Relaxed crystal structures

Na3Au2Pb (Fmm2), relaxed in r2SCAN:
{"group": "Fmm2", "cell": {"a": 5.723, "b": 10.144, "c": 10.025}, "sites": [["Na", "4a", 0, 0, 0], ["Na", "8c", 0, 0.1618, 0.3412], ["Au", "8b", 0.25, 0.25, 0.0935], ["Pb", "4a", 0, 0, 0.6618]]}

Ta3MoCo2 (Fmm2), relaxed in r2SCAN:
{"group": "Fmm2", "cell": {"a": 4.913, "b": 8.649, "c": 8.459}, "sites": [["Ta", "4a", 0, 0, 0], ["Ta", "8c", 0, 0.161, 0.3415], ["Mo", "4a", 0, 0, 0.6804], ["Co", "8b", 0.25, 0.25, 0.0915]]}

HfTi3Si2 (Fmm2), relaxed in r2SCAN:
{"group": "Fmm2", "cell": {"a": 4.994, "b": 8.933, "c": 8.767}, "sites": [["Hf", "4a", 0, 0, 0], ["Ti", "4a", 0, 0, 0.3116], ["Ti", "8c", 0, 0.1537, 0.6511], ["Si", "8b", 0.25, 0.25, 0.3986]]}
